Relaxed point defects in Mg2WO5 (Cmcm)

Each is one defect in a periodic cell, named by the atoms that it adds and removes. Nearby atoms may have rearranged, and its site needn't be the most stable one. Unless it was free, the lattice is the bulk crystal's, which may come from another functional.

One O vacancy (Mg20O49W10, charge +2), loosely relaxed in r2SCAN:
79
Lattice="0 0 -10.0059 0 10.0615 0 9.5095 5.0308 0" pbc="T T T"
Mg 1.887 6.479 -9.437
Mg 5.664 6.488 -9.406
Mg 3.851 11.519 -9.405
Mg 7.625 11.511 -9.436
Mg 0.003 1.551 -9.126
O 1.935 2.041 -9.06
O 7.576 7.074 -9.063
O 0 7.091 -9.008
O 3.766 7.077 -9.04
O 5.745 12.109 -9.038
O 0.001 9.678 -8.848
O 1.896 4.608 -8.746
O 5.684 4.622 -8.743
O 7.614 9.64 -8.744
O 3.844 9.652 -8.744
O 0.001 2.799 -7.491
O 3.823 2.879 -7.507
W 1.983 3.272 -7.495
W 5.752 3.286 -7.489
O 5.699 7.897 -7.505
O 1.891 8.027 -7.493
W 0.022 8.345 -7.52
W 3.799 8.314 -7.49
W 7.561 8.302 -7.494
O 7.631 13.046 -7.486
O 1.901 4.582 -6.22
O 5.67 4.607 -6.22
O 3.858 9.635 -6.22
O 7.618 9.615 -6.223
O 0.002 9.647 -6.133
O 1.935 2.023 -5.951
O 0.004 7.061 -6.008
O 5.728 12.095 -5.95
Mg 0.002 1.518 -5.858
O 3.778 7.065 -5.949
O 7.576 7.057 -5.944
Mg 1.896 6.453 -5.57
Mg 5.675 6.475 -5.569
Mg 3.837 11.504 -5.567
Mg 7.617 11.49 -5.576
Mg 9.507 13.491 -4.451
Mg 1.95 3.547 -4.44
Mg 5.732 3.607 -4.437
Mg 3.771 8.636 -4.435
Mg 7.555 8.58 -4.441
O 0.003 2.684 -4.134
O 3.835 3.015 -4.029
O 1.893 8.01 -4.047
O 5.673 8.051 -4.026
O 7.613 13.044 -4.047
O 1.772 5.418 -3.757
O 7.728 10.452 -3.76
O 5.802 5.485 -3.745
O 3.694 10.515 -3.743
W 1.87 6.752 -2.496
W 5.648 6.811 -2.485
O 3.778 7.046 -2.52
O 7.63 7.311 -2.454
W 3.83 11.841 -2.485
W 7.614 11.783 -2.498
O 5.721 12.072 -2.526
O 9.506 12.248 -2.501
O 1.875 2.285 -2.446
W 9.499 6.993 -2.401
O 9.506 5.24 -2.181
O 1.829 5.432 -1.222
O 5.782 5.495 -1.217
O 3.724 10.524 -1.217
O 7.675 10.465 -1.223
O 3.874 3.027 -0.95
O 1.893 8.021 -0.96
O 5.639 8.062 -0.954
O 7.612 13.053 -0.963
O 9.508 7.891 -0.79
Mg 9.506 13.66 -0.673
Mg 2 3.582 -0.523
Mg 5.75 3.627 -0.522
Mg 7.507 8.616 -0.521
Mg 3.756 8.654 -0.525

One O vacancy (Mg20O49W10, charge +1, atomic moments summing to 0.9 μB), loosely relaxed in r2SCAN:
79
Lattice="0 0 -10.0059 0 10.0615 0 9.5095 5.0308 0" pbc="T T T"
Mg 1.881 6.468 -9.437
Mg 5.656 6.49 -9.422
Mg 3.856 11.521 -9.42
Mg 7.629 11.5 -9.436
Mg 0.001 1.564 -9.157
O 1.945 2.021 -9.041
O 0 7.082 -8.985
O 3.757 7.067 -9.023
O 7.565 7.052 -9.041
O 5.75 12.099 -9.025
O 0.001 9.68 -8.856
O 1.88 4.594 -8.752
O 7.625 9.625 -8.752
O 3.83 9.652 -8.75
O 5.685 4.622 -8.75
O 0.001 2.787 -7.495
O 3.827 2.904 -7.503
W 1.975 3.262 -7.494
W 5.748 3.293 -7.488
O 5.691 7.929 -7.503
O 1.886 8.046 -7.489
W 3.794 8.322 -7.488
W 7.561 8.293 -7.494
W 0.016 8.361 -7.513
O 7.632 13.065 -7.487
O 1.883 4.575 -6.217
O 5.677 4.61 -6.216
O 3.849 9.639 -6.215
O 7.636 9.607 -6.219
O 0.001 9.661 -6.126
O 1.947 2.007 -5.965
O 7.561 7.04 -5.962
O 0.002 7.072 -6.001
O 3.766 7.058 -5.962
O 5.739 12.09 -5.961
Mg 0 1.54 -5.835
Mg 1.889 6.45 -5.561
Mg 7.622 11.484 -5.566
Mg 5.661 6.478 -5.549
Mg 3.848 11.508 -5.55
Mg 1.931 3.533 -4.42
Mg 5.736 3.61 -4.421
Mg 0 8.482 -4.418
Mg 3.771 8.64 -4.419
Mg 7.574 8.564 -4.419
O -0.001 2.731 -4.154
O 3.848 3.022 -4.058
O 1.891 8.016 -4.052
O 5.658 8.052 -4.059
O 7.62 13.05 -4.051
O 1.818 5.426 -3.755
O 7.681 10.459 -3.757
O 5.772 5.487 -3.737
O 3.724 10.52 -3.737
O 1.923 2.322 -2.464
W 1.905 6.759 -2.493
W 5.716 6.836 -2.483
O 3.787 7.111 -2.507
O -0.001 7.186 -2.502
O 7.582 7.351 -2.469
W 7.599 11.791 -2.494
W 3.787 11.868 -2.483
O 5.72 12.142 -2.511
W 9.506 6.876 -2.433
O 9.504 5.118 -2.243
O 1.856 5.435 -1.223
O 5.773 5.496 -1.224
O 3.74 10.528 -1.223
O 7.654 10.466 -1.224
O 3.874 3.032 -0.918
O 1.887 8.018 -0.94
O 5.633 8.06 -0.916
O 7.62 13.049 -0.941
O 9.507 7.876 -0.796
Mg 9.508 13.648 -0.684
Mg 1.958 3.556 -0.549
Mg 5.75 3.623 -0.54
Mg 7.547 8.587 -0.55
Mg 3.758 8.653 -0.541

One Mg vacancy (Mg19O50W10, charge -1, atomic moments summing to 0.9 μB), loosely relaxed in r2SCAN:
79
Lattice="0 0 -10.0059 0 10.0615 0 9.5095 5.0308 0" pbc="T T T"
Mg 5.651 6.428 -9.462
Mg 3.864 11.458 -9.465
Mg 1.898 6.473 -9.391
Mg 7.617 11.504 -9.39
O 0.002 7.024 -9.072
O 3.804 7.045 -9.059
O 5.709 12.077 -9.06
O 2.072 2.091 -9.008
O 7.441 7.121 -9.006
O 5.678 4.574 -8.772
O 0 9.585 -8.798
O 3.838 9.604 -8.775
O 1.83 4.596 -8.746
O 7.69 9.627 -8.744
W 1.885 3.215 -7.522
W 5.706 3.255 -7.482
O 1.895 7.857 -7.521
W 7.649 8.245 -7.522
W 0.009 8.316 -7.549
W 3.821 8.287 -7.483
O 7.619 12.882 -7.521
O 0.006 2.902 -7.391
O 3.856 2.893 -7.386
O 5.661 7.924 -7.386
O 2.004 4.582 -6.242
O 5.8 4.609 -6.246
O 0.004 9.616 -6.222
O 3.72 9.641 -6.247
O 7.513 9.61 -6.241
O 1.914 2.01 -5.932
O 0.001 7.048 -5.913
O 7.599 7.038 -5.932
O 3.769 7.06 -5.909
O 5.743 12.092 -5.906
Mg 0.004 1.447 -5.67
Mg 1.878 6.444 -5.609
Mg 5.69 6.495 -5.602
Mg 3.824 11.526 -5.602
Mg 7.635 11.474 -5.61
Mg 1.944 3.595 -4.489
Mg 0 8.588 -4.465
Mg 7.562 8.626 -4.489
Mg 5.746 3.599 -4.437
Mg 3.762 8.632 -4.439
O 0 2.989 -4.137
O 3.836 3.029 -4.06
O 5.675 8.058 -4.06
O 1.889 8.039 -4.007
O 7.625 13.073 -4.007
O 1.853 5.456 -3.751
O 5.692 5.489 -3.781
O 3.802 10.521 -3.782
O 7.642 10.488 -3.751
O 0.007 0.417 -3.715
O 1.901 2.215 -2.532
W 1.859 6.787 -2.483
W 5.655 6.823 -2.518
W 9.476 6.978 -2.525
O 3.79 7.188 -2.497
O 7.594 7.239 -2.537
W 7.582 11.819 -2.485
W 3.788 11.857 -2.519
O 5.702 12.219 -2.502
O 9.499 12.167 -2.441
O 9.507 5.39 -1.543
O 5.715 5.468 -1.264
O 3.789 10.499 -1.266
O 1.95 5.453 -1.215
O 7.553 10.483 -1.215
O 0.001 3.099 -1.063
O 3.823 3.01 -0.961
O 5.693 8.04 -0.962
O 1.898 8.033 -0.934
O 7.612 13.064 -0.933
Mg 5.72 3.586 -0.564
Mg 3.788 8.616 -0.567
Mg 9.508 13.665 -0.57
Mg 1.917 3.564 -0.507
Mg 7.592 8.598 -0.503

One W vacancy (Mg20O50W9, charge -6), loosely relaxed in r2SCAN:
79
Lattice="0 0 -10.0059 0 10.0615 0 9.5095 5.0308 0" pbc="T T T"
O 9.503 11.812 -9.534
Mg 0.017 1.44 -9.408
Mg 5.725 6.452 -9.408
Mg 3.782 11.464 -9.392
Mg 7.661 11.507 -9.368
Mg 1.833 6.502 -9.335
O 3.827 7.043 -9.16
O 1.929 2.126 -9.124
O 7.624 7.062 -9.083
O 5.662 12.068 -9.146
O 0.506 9.811 -8.89
O 5.753 4.554 -8.779
O 3.828 9.578 -8.761
O 7.479 9.604 -8.757
O 2 4.604 -8.734
O 3.81 2.679 -7.488
O 0.001 2.922 -7.508
W 1.957 3.216 -7.514
W 5.821 3.17 -7.514
O 2.02 7.624 -7.489
O 5.701 7.705 -7.524
W 3.701 8.202 -7.501
W 7.565 8.251 -7.497
O 7.504 12.66 -7.526
O 5.678 4.546 -6.255
O 2.027 4.566 -6.25
O 7.524 9.64 -6.277
O 3.77 9.587 -6.235
O 8.954 4.773 -6.078
O 1.885 2.022 -5.933
O 3.85 7.043 -5.856
O 7.576 7.163 -5.89
O 5.691 12.073 -5.859
Mg 7.689 11.538 -5.678
Mg 5.728 6.431 -5.628
Mg 1.855 6.475 -5.647
Mg 9.493 6.464 -5.606
Mg 3.791 11.485 -5.603
O 0.015 6.788 -5.47
Mg 9.498 13.633 -4.773
Mg 1.89 3.642 -4.44
Mg 5.695 3.585 -4.446
Mg 3.811 8.615 -4.428
Mg 7.612 8.696 -4.433
O 3.767 3.018 -4.072
O 5.721 8.094 -4.061
O 9.506 8.113 -4.079
O 1.924 8.101 -3.993
O 7.574 13.166 -3.919
O 2.096 5.497 -3.767
O 5.67 5.487 -3.783
O 3.793 10.519 -3.756
O 7.435 10.559 -3.779
O 0.314 0.479 -3.746
O 7.603 7.23 -2.597
W 0.005 1.754 -2.504
W 1.878 6.848 -2.508
W 5.705 6.843 -2.521
O 0.001 6.916 -2.503
O 3.869 7.291 -2.51
W 3.806 11.875 -2.486
W 7.629 11.879 -2.493
O 5.643 12.315 -2.486
O 1.915 2.236 -2.418
O 5.72 5.486 -1.251
O 9.234 5.497 -1.273
O 2.085 5.525 -1.226
O 3.821 10.514 -1.227
O 7.411 10.524 -1.236
O 1.931 8.128 -1.074
O 7.594 13.126 -1
O 0.002 3.08 -0.928
O 3.798 3.056 -0.935
O 5.755 8.051 -0.941
Mg 5.705 3.584 -0.578
Mg 1.903 3.661 -0.577
Mg 3.818 8.61 -0.567
Mg 7.623 8.678 -0.556
Mg 0.019 8.604 -0.207

One W vacancy (Mg20O50W9, charge -5, atomic moments summing to 0.9 μB), loosely relaxed in r2SCAN:
79
Lattice="0 0 -10.0059 0 10.0615 0 9.5095 5.0308 0" pbc="T T T"
O 0.001 6.786 -9.508
Mg 0.005 1.475 -9.362
Mg 5.721 6.447 -9.398
Mg 3.792 11.476 -9.397
Mg 7.67 11.512 -9.355
Mg 1.843 6.484 -9.348
O 1.91 2.069 -9.105
O 3.836 7.047 -9.149
O 7.607 7.092 -9.102
O 5.675 12.077 -9.148
O 5.738 4.556 -8.77
O 3.778 9.587 -8.769
O 7.502 9.61 -8.751
O 2.011 4.583 -8.744
O 0.03 9.806 -8.678
O 3.81 2.694 -7.504
O 0.001 2.909 -7.505
W 1.964 3.219 -7.504
W 5.832 3.176 -7.506
O 2.006 7.639 -7.503
O 5.703 7.722 -7.507
W 3.687 8.208 -7.505
W 7.554 8.252 -7.506
O 7.515 12.672 -7.508
O 2.014 4.578 -6.259
O 7.507 9.616 -6.267
O 9.489 14.839 -6.332
O 5.739 4.555 -6.24
O 3.779 9.588 -6.241
O 1.907 2.06 -5.909
O 3.839 7.049 -5.858
O 7.602 7.103 -5.903
O 5.678 12.076 -5.865
Mg 1.847 6.481 -5.659
Mg 7.674 11.517 -5.659
Mg -0.001 1.477 -5.647
Mg 5.722 6.445 -5.615
Mg 3.794 11.478 -5.612
O 0.006 6.788 -5.502
Mg 0.003 8.606 -4.861
Mg 5.697 3.584 -4.434
Mg 1.891 3.656 -4.431
Mg 3.817 8.614 -4.435
Mg 7.621 8.691 -4.439
O 3.769 3.036 -4.057
O 0.001 3.067 -4.053
O 1.916 8.129 -3.97
O 5.748 8.074 -4.046
O 7.6 13.156 -3.976
O 0.001 0.444 -3.783
O 2.078 5.523 -3.77
O 5.685 5.49 -3.769
O 3.828 10.518 -3.768
O 7.435 10.553 -3.773
O 1.893 2.151 -2.507
W 5.683 6.84 -2.502
W 9.504 6.756 -2.502
W 1.863 6.861 -2.501
O 7.622 7.179 -2.496
O 3.862 7.29 -2.499
W 3.817 11.87 -2.503
W 7.629 11.892 -2.503
O 9.506 11.951 -2.502
O 5.649 12.328 -2.504
O 0.003 0.444 -1.22
O 2.077 5.524 -1.231
O 5.686 5.487 -1.237
O 3.827 10.519 -1.237
O 7.431 10.551 -1.236
O 3.767 3.039 -0.953
O 0.005 3.068 -0.952
O 1.914 8.128 -1.032
O 7.6 13.156 -1.028
O 5.747 8.068 -0.949
Mg 5.697 3.584 -0.57
Mg 1.893 3.661 -0.566
Mg 3.815 8.613 -0.569
Mg 7.622 8.685 -0.573
Mg 0.002 8.604 -0.143

One interstitial O atom (Mg20O51W10, charge -2), loosely relaxed in r2SCAN:
81
Lattice="0 0 -10.0059 0 10.0615 0 9.5095 5.0308 0" pbc="T T T"
Mg 1.901 6.396 -9.383
Mg 5.675 6.506 -9.371
Mg 9.479 6.47 -9.411
Mg 3.82 11.5 -9.41
Mg 7.637 11.55 -9.364
O 1.893 1.952 -9.104
O 0.003 7.137 -9.069
O 3.803 7.132 -9.073
O 7.596 7.082 -9.113
O 5.706 12.107 -9.116
O 1.896 4.491 -8.779
O 5.689 4.595 -8.762
O 3.966 9.619 -8.808
O 7.621 9.637 -8.76
O 9.322 14.656 -8.802
O 3.799 2.723 -7.511
W 1.896 3.15 -7.512
W 5.789 3.23 -7.512
O 1.907 7.203 -7.546
O 5.72 7.837 -7.519
O 9.504 7.766 -7.509
W 7.51 8.271 -7.511
W 0.276 8.401 -7.49
W 3.534 8.392 -7.488
O 7.577 12.844 -7.516
O 1.898 9.416 -7.261
O 1.905 4.499 -6.251
O 5.681 4.606 -6.272
O 7.631 9.645 -6.27
O 4.15 9.604 -6.216
O 9.15 14.63 -6.211
O 1.892 1.969 -5.905
O 0.021 7.136 -5.922
O 3.786 7.131 -5.919
O 7.588 7.096 -5.906
O 5.711 12.125 -5.901
Mg 1.903 6.393 -5.66
Mg 7.637 11.554 -5.652
Mg 9.471 6.446 -5.637
Mg 5.672 6.511 -5.643
Mg 3.827 11.479 -5.64
Mg 5.69 3.629 -4.475
Mg 3.833 8.646 -4.454
Mg 7.604 8.669 -4.478
Mg 1.891 3.576 -4.421
Mg 9.474 13.673 -4.449
O 3.809 3.046 -4.049
O 1.904 8.091 -4.024
O 5.73 8.089 -4.012
O 9.484 8.077 -4.047
O 7.578 13.127 -4.017
O 0.064 0.466 -3.781
O 1.889 5.498 -3.786
O 5.665 5.507 -3.791
O 3.736 10.531 -3.781
O 7.609 10.545 -3.79
O 1.89 2.257 -2.506
W 1.86 6.849 -2.514
W 5.664 6.827 -2.503
W 9.471 6.825 -2.513
O 7.605 7.118 -2.502
O 3.794 7.206 -2.497
W 3.762 11.863 -2.513
W 7.564 11.867 -2.505
O 5.679 12.191 -2.493
O 9.49 12.237 -2.514
O 0.045 0.456 -1.253
O 3.748 10.516 -1.259
O 1.89 5.49 -1.242
O 5.672 5.498 -1.226
O 7.624 10.537 -1.229
O 3.803 3.031 -0.952
O 1.895 8.07 -0.973
O 5.726 8.087 -0.988
O 9.491 8.066 -0.961
O 7.589 13.12 -0.982
Mg 1.891 3.578 -0.605
Mg 5.691 3.615 -0.551
Mg 3.816 8.63 -0.56
Mg 7.607 8.659 -0.544
Mg 9.486 13.667 -0.549

One interstitial O atom (Mg20O51W10, charge -1, atomic moments summing to 0.8 μB), loosely relaxed in r2SCAN:
81
Lattice="0 0 -10.0059 0 10.0615 0 9.5095 5.0308 0" pbc="T T T"
Mg 1.895 6.392 -9.413
Mg 5.693 6.502 -9.399
Mg 9.485 6.487 -9.407
Mg 3.822 11.509 -9.406
Mg 7.615 11.534 -9.395
O 1.899 1.971 -9.097
O 3.808 7.108 -9.076
O 7.591 7.075 -9.094
O 5.712 12.104 -9.092
O 9.496 12.148 -9.068
O 1.893 4.514 -8.777
O 5.688 4.602 -8.762
O 3.942 9.61 -8.797
O 7.614 9.635 -8.76
O 9.389 14.65 -8.791
O 3.803 2.769 -7.507
W 1.9 3.173 -7.512
W 5.792 3.245 -7.509
O 1.899 7.216 -7.53
O 9.499 7.798 -7.508
O 5.695 7.866 -7.508
W 0.221 8.309 -7.495
W 3.582 8.303 -7.512
W 7.518 8.277 -7.508
O 7.611 12.901 -7.511
O 1.903 9.449 -7.429
O 5.686 4.608 -6.262
O 7.623 9.64 -6.26
O 1.903 4.516 -6.246
O 4.001 9.607 -6.218
O 9.285 14.632 -6.213
O 1.893 1.978 -5.916
O 0.005 7.109 -5.932
O 3.791 7.115 -5.934
O 7.588 7.085 -5.917
O 5.714 12.113 -5.922
Mg 1.901 6.388 -5.617
Mg 5.686 6.508 -5.622
Mg 9.479 6.469 -5.625
Mg 3.821 11.506 -5.625
Mg 7.619 11.538 -5.617
Mg 5.693 3.627 -4.462
Mg 7.605 8.656 -4.458
Mg 1.893 3.573 -4.423
Mg 3.815 8.643 -4.427
Mg 9.48 13.675 -4.42
O 3.81 3.038 -4.054
O 1.896 8.062 -4.054
O 9.492 8.071 -4.052
O 5.715 8.084 -4.034
O 7.584 13.111 -4.034
O 0.04 0.47 -3.771
O 1.888 5.485 -3.772
O 5.672 5.507 -3.783
O 3.741 10.529 -3.772
O 7.619 10.536 -3.778
O 1.889 2.248 -2.499
W 1.865 6.837 -2.508
W 5.674 6.835 -2.506
W 9.475 6.835 -2.507
O 3.789 7.228 -2.505
O 7.599 7.172 -2.505
W 3.765 11.865 -2.507
W 7.565 11.864 -2.502
O 5.686 12.198 -2.502
O 9.497 12.263 -2.504
O 0.02 0.461 -1.248
O 1.891 5.48 -1.247
O 5.677 5.5 -1.237
O 3.757 10.521 -1.249
O 7.623 10.531 -1.233
O 5.714 8.08 -0.973
O 7.587 13.111 -0.97
O 3.809 3.03 -0.949
O 1.897 8.049 -0.943
O 9.493 8.062 -0.948
Mg 1.894 3.572 -0.595
Mg 5.692 3.62 -0.554
Mg 3.812 8.637 -0.586
Mg 7.605 8.651 -0.554
Mg 9.489 13.67 -0.582

One interstitial W atom (Mg20O50W11, charge +6), loosely relaxed in r2SCAN:
81
Lattice="0 0 -10.0059 0 10.0615 0 9.5095 5.0308 0" pbc="T T T"
W 1.899 10.064 -10.005
Mg 5.692 6.432 -9.448
Mg 7.625 11.463 -9.448
O 1.903 1.79 -9.281
Mg 1.903 6.45 -9.299
Mg 9.338 6.661 -9.335
Mg 3.979 11.691 -9.333
O 3.849 7.133 -9.067
O 9.466 12.165 -9.066
O 7.501 7.039 -8.996
O 5.817 12.068 -8.994
O 1.893 4.456 -8.835
O 5.563 4.58 -8.776
O 0.454 9.618 -8.847
O 3.349 9.618 -8.85
O 7.746 9.612 -8.776
O 0.062 2.765 -7.585
O 3.744 2.767 -7.587
W 5.711 3.295 -7.502
O 5.682 8.128 -7.507
W 7.615 8.326 -7.5
O 7.637 13.153 -7.508
W 1.909 3.321 -7.424
O 1.904 7.661 -7.445
W 3.822 8.152 -7.394
W 9.507 13.178 -7.39
O 5.691 4.62 -6.256
O 0.081 9.586 -6.295
O 3.728 9.588 -6.297
O 7.643 9.651 -6.254
O 1.914 4.625 -6.238
O 3.859 6.972 -5.971
O 7.626 7.085 -5.962
O 9.455 12 -5.967
O 5.684 12.116 -5.964
O 1.899 2.061 -5.892
Mg 0.008 1.399 -5.673
Mg 3.795 11.462 -5.673
Mg 1.904 6.508 -5.601
Mg 5.782 6.443 -5.517
Mg 7.531 11.473 -5.516
Mg 5.78 3.615 -4.493
Mg 7.531 8.645 -4.493
Mg 1.9 3.553 -4.412
Mg 0.009 8.659 -4.337
Mg 3.796 8.662 -4.337
O 1.905 8.001 -4.122
O 5.686 8.004 -4.051
O 3.856 3.087 -4.043
O 9.455 8.119 -4.039
O 7.629 13.036 -4.048
O 1.889 5.437 -3.775
O 5.672 5.438 -3.755
O 7.618 10.468 -3.753
O 0.075 0.473 -3.716
O 3.722 10.537 -3.716
O 1.9 2.4 -2.567
W 1.894 6.741 -2.59
W 9.487 6.94 -2.62
W 3.808 11.972 -2.619
W 5.7 6.765 -2.511
O 7.632 6.961 -2.504
W 7.597 11.795 -2.51
O 5.675 11.997 -2.501
O 0.06 7.298 -2.424
O 3.742 7.299 -2.427
O 0.457 0.445 -1.168
O 5.56 5.48 -1.234
O 1.911 5.607 -1.177
O 3.344 10.504 -1.166
O 7.76 10.512 -1.234
O 5.817 8.053 -1.017
O 7.496 13.087 -1.018
O 3.846 2.926 -0.946
O 9.466 7.958 -0.947
Mg 1.901 3.613 -0.712
O 1.901 8.273 -0.727
Mg 3.981 8.435 -0.677
Mg 9.331 13.465 -0.677
Mg 5.687 3.628 -0.563
Mg 7.624 8.66 -0.564

One interstitial W atom (Mg20O50W11, charge +5, atomic moments summing to 0.9 μB), loosely relaxed in r2SCAN:
81
Lattice="0 0 -10.0059 0 10.0615 0 9.5095 5.0308 0" pbc="T T T"
Mg 7.627 11.461 -9.451
Mg 5.689 6.427 -9.448
O 1.902 1.779 -9.258
Mg 1.902 6.456 -9.3
Mg 9.332 6.637 -9.333
Mg 3.982 11.663 -9.332
O 3.853 7.126 -9.077
O 9.461 12.16 -9.077
O 7.498 7.034 -8.995
O 5.816 12.062 -8.996
O 1.895 4.453 -8.829
O 5.565 4.576 -8.773
O 0.4 9.611 -8.833
O 3.416 9.612 -8.841
O 7.745 9.61 -8.776
O 0.058 2.761 -7.584
O 3.747 2.758 -7.585
W 5.72 3.284 -7.495
O 1.904 7.66 -7.454
O 5.692 8.118 -7.506
W 7.608 8.319 -7.496
O 7.625 13.132 -7.503
W 1.908 3.304 -7.424
W -0.001 8.19 -7.422
W 3.817 8.191 -7.425
O 5.681 4.615 -6.252
O 0.052 9.608 -6.294
O 3.748 9.607 -6.295
O 7.655 9.65 -6.252
O 1.916 4.611 -6.233
O 3.851 7.002 -5.978
O 7.62 7.08 -5.958
O 9.469 12.034 -5.972
O 5.688 12.107 -5.958
O 1.897 2.051 -5.892
Mg 0.002 1.412 -5.646
Mg 1.905 6.516 -5.624
Mg 3.797 11.474 -5.646
Mg 5.762 6.449 -5.526
Mg 7.555 11.485 -5.529
Mg 5.758 3.607 -4.484
Mg 7.55 8.642 -4.486
Mg 1.898 3.544 -4.386
Mg 0.007 8.648 -4.365
Mg 3.802 8.649 -4.364
O 1.907 8.01 -4.12
O 5.692 8.011 -4.054
O 7.625 13.046 -4.054
O 3.845 3.055 -4.04
O 9.46 8.09 -4.032
O 1.888 5.45 -3.778
O 5.66 5.441 -3.759
O 7.629 10.476 -3.76
O 0.054 0.452 -3.716
O 3.751 10.515 -3.718
O 1.9 2.403 -2.558
W 1.895 6.757 -2.588
W 9.497 6.9 -2.586
W 3.801 11.931 -2.588
W 5.705 6.773 -2.515
O 7.621 6.973 -2.504
W 7.593 11.807 -2.517
O 5.687 12.02 -2.508
O 0.058 7.304 -2.427
O 3.745 7.302 -2.427
O 0.389 0.449 -1.17
O 5.565 5.483 -1.235
O 1.909 5.608 -1.182
O 3.405 10.512 -1.179
O 7.751 10.517 -1.238
O 5.816 8.058 -1.017
O 7.496 13.091 -1.016
O 3.852 2.932 -0.934
O 9.46 7.966 -0.935
O 1.901 8.282 -0.75
Mg 1.902 3.605 -0.711
Mg 3.982 8.456 -0.677
Mg 9.329 13.489 -0.679
Mg 5.686 3.631 -0.56
Mg 7.625 8.666 -0.563
W 1.904 10.064 -0.004

O in place of one Mg atom (Mg19O51W10, charge +2), loosely relaxed in r2SCAN:
80
Lattice="0 0 -10.0059 0 10.0615 0 9.5095 5.0308 0" pbc="T T T"
Mg 5.615 6.434 -9.503
O 0.626 0.962 -9.358
Mg 1.902 6.461 -9.435
Mg 3.898 11.453 -9.433
Mg 7.649 11.541 -9.429
O 1.753 1.738 -9.257
O 0.012 7.265 -9.061
O 5.763 12.052 -9.07
O 3.757 7.053 -9.012
O 7.416 7.134 -8.979
O 0.845 9.782 -8.998
O 1.827 4.472 -8.827
O 5.622 4.564 -8.83
O 3.845 9.613 -8.731
O 7.808 9.664 -8.742
O 3.7 2.766 -7.722
W 5.682 3.246 -7.566
W 3.891 8.293 -7.45
W 7.694 8.28 -7.534
O 7.614 13.049 -7.531
O 0.083 2.932 -7.4
W 1.922 3.387 -7.366
O 1.873 7.802 -7.379
O 5.698 8.008 -7.382
W 0.023 8.042 -7.278
O 5.611 4.584 -6.309
O 0.005 9.565 -6.315
O 2.063 4.678 -6.191
O 3.655 9.614 -6.203
O 7.494 9.61 -6.23
O 7.648 7.038 -5.975
O 5.625 12.085 -6.031
O 1.927 2.056 -5.917
O 3.83 7.051 -5.903
O 9.42 11.863 -5.943
Mg 0.02 1.431 -5.617
Mg 5.734 6.481 -5.621
Mg 1.985 6.53 -5.488
Mg 7.419 11.411 -5.49
Mg 3.78 11.461 -5.543
Mg 5.694 3.638 -4.484
Mg 7.556 8.625 -4.484
Mg 3.766 8.621 -4.405
Mg 1.962 3.575 -4.316
Mg 9.434 13.695 -4.233
O 1.826 8.033 -4.105
O 5.691 8.063 -4.058
O 9.505 8.059 -4.119
O 7.552 13.012 -4.109
O 3.862 3 -4.049
O 5.747 5.5 -3.817
O 1.847 5.465 -3.746
O 9.483 5.499 -3.704
O 3.76 10.5 -3.728
O 7.572 10.472 -3.698
O 3.748 7.194 -2.599
O 1.906 2.319 -2.544
W 1.841 6.828 -2.508
W 5.623 6.819 -2.545
W 9.417 6.983 -2.534
O 7.569 7.184 -2.507
W 3.75 11.839 -2.483
W 7.538 11.833 -2.465
O 9.467 12.331 -2.5
O 5.677 12.24 -2.409
O 0.155 0.527 -1.302
O 5.608 5.461 -1.302
O 1.836 5.503 -1.238
O 3.764 10.494 -1.233
O 7.608 10.524 -1.196
O 9.47 8.177 -1.088
O 1.929 8.036 -0.97
O 5.667 8.024 -0.968
O 7.617 13.123 -0.953
O 3.75 2.956 -0.854
Mg 1.865 3.614 -0.693
Mg 0.027 8.65 -0.687
Mg 5.672 3.58 -0.633
Mg 3.796 8.64 -0.524
Mg 7.57 8.617 -0.512

O in place of one Mg atom (Mg19O51W10, charge -2), loosely relaxed in r2SCAN:
80
Lattice="0 0 -10.0059 0 10.0615 0 9.5095 5.0308 0" pbc="T T T"
Mg 5.638 6.441 -9.461
Mg 3.927 11.461 -9.482
Mg 7.634 11.5 -9.45
Mg 1.886 6.428 -9.423
O 2.017 1.965 -9.301
O 0.01 6.986 -9.07
O 3.767 7.045 -9.09
O 5.752 12.095 -9.113
O 7.444 7.127 -9.025
O 1.921 4.517 -8.829
O 5.695 4.569 -8.782
O 3.911 9.601 -8.797
O 7.574 9.647 -8.797
O 9.178 14.542 -8.752
O 1.698 1.293 -8.028
O 3.829 2.781 -7.554
O 1.884 7.921 -7.566
W 7.658 8.264 -7.566
W 1.911 3.186 -7.521
W 5.72 3.229 -7.51
O 9.505 8.166 -7.468
W 0.002 8.29 -7.525
W 3.828 8.287 -7.51
O 5.635 7.851 -7.41
O 7.572 12.807 -7.438
O 2.02 4.538 -6.267
O 5.713 4.596 -6.279
O 3.736 9.629 -6.257
O 7.414 9.613 -6.269
O 0.055 9.597 -6.241
O 7.629 7.033 -6.004
O 3.741 7.053 -5.935
O 9.486 12.034 -5.93
O 5.642 12.106 -5.913
O 1.879 2.094 -5.775
Mg 1.867 6.429 -5.606
Mg 5.692 6.504 -5.641
Mg 3.745 11.509 -5.594
Mg 7.57 11.485 -5.645
Mg 0.008 1.434 -5.537
Mg 7.594 8.647 -4.512
Mg 1.84 3.592 -4.417
Mg 5.681 3.603 -4.447
Mg 3.783 8.624 -4.438
Mg 9.484 13.661 -4.449
O 5.708 8.042 -4.084
O 9.438 8.046 -4.068
O 1.878 8.075 -4.065
O 7.577 13.1 -4.076
O 3.797 3.057 -4.018
O 1.862 5.495 -3.776
O 5.626 5.486 -3.811
O 9.466 5.487 -3.799
O 3.805 10.523 -3.787
O 7.58 10.524 -3.795
O 1.898 2.169 -2.512
W 5.676 6.808 -2.526
W 1.87 6.855 -2.521
O 7.544 7.063 -2.472
O 3.773 7.278 -2.531
W 3.763 11.863 -2.519
W 7.569 11.854 -2.529
O 9.484 12.225 -2.541
O 5.692 12.276 -2.497
W 9.469 6.799 -2.446
O 0.046 0.441 -1.284
O 1.938 5.508 -1.265
O 5.585 5.456 -1.27
O 3.842 10.493 -1.276
O 7.542 10.515 -1.271
O 9.457 8.234 -1.18
O 5.684 8.04 -0.977
O 1.858 8.074 -0.962
O 7.617 13.091 -0.972
O 3.783 3.007 -0.948
Mg 1.831 3.615 -0.655
Mg 5.7 3.581 -0.598
Mg 3.784 8.609 -0.605
Mg 7.598 8.611 -0.555
Mg 9.477 13.717 -0.536
